Relaxed structures: P42/mnm TaO2(100) on P63/mmc WSe2(0001)

2 cells of TaO2(100) on 3 of WSe2(0001), with [01-1] along [1-100]; the film is strained by +0.1% and +0.0% in the plane and −0.1% along its normal. The learned potential PET-MAD placed the film on the substrate, for up to three pairs of terminations. DFT then relaxed up to 6 Å on each side of the interface, with the rest of the substrate held and the rest of the film rigid, and the same atoms of each slab alone.

The strained slab of P42/mnm TaO2(100) alone (20 O and 10 Ta atoms), relaxed in r2SCAN+rVV10:
30
Lattice="0 5.7146 0 -4.949 -2.8573 0 0 0 25.6" pbc="T T F"
O -3.68 3.497 6.849
O -1.032 5.116 6.882
Ta -2.18 4.001 7.845
Ta -4.533 2.369 8.282
O -0.411 3.435 8.617
O -2.575 2.235 8.705
O -2.829 -0.587 9.207
O -0.322 0.757 9.429
Ta -4.568 -0.196 10.347
Ta -2.313 1.095 10.36
O -1.496 2.838 11.316
O -4.001 1.416 11.496
O -3.958 -1.45 11.76
O -1.52 -0.016 11.791
Ta -4.67 2.607 12.835
Ta -2.196 4.035 12.835
O -2.896 2.383 13.898
O -0.421 3.812 13.898
O -2.87 -0.507 14.314
O -0.396 0.921 14.314
Ta -4.676 -0.231 15.299
Ta -2.201 1.197 15.299
O -4.01 1.465 16.358
O -1.535 2.894 16.358
O -4.074 -1.28 16.945
O -1.599 0.149 16.945
Ta -4.685 2.641 17.694
Ta -2.211 4.07 17.694
O -3.252 3.013 18.943
O -0.777 4.442 18.943
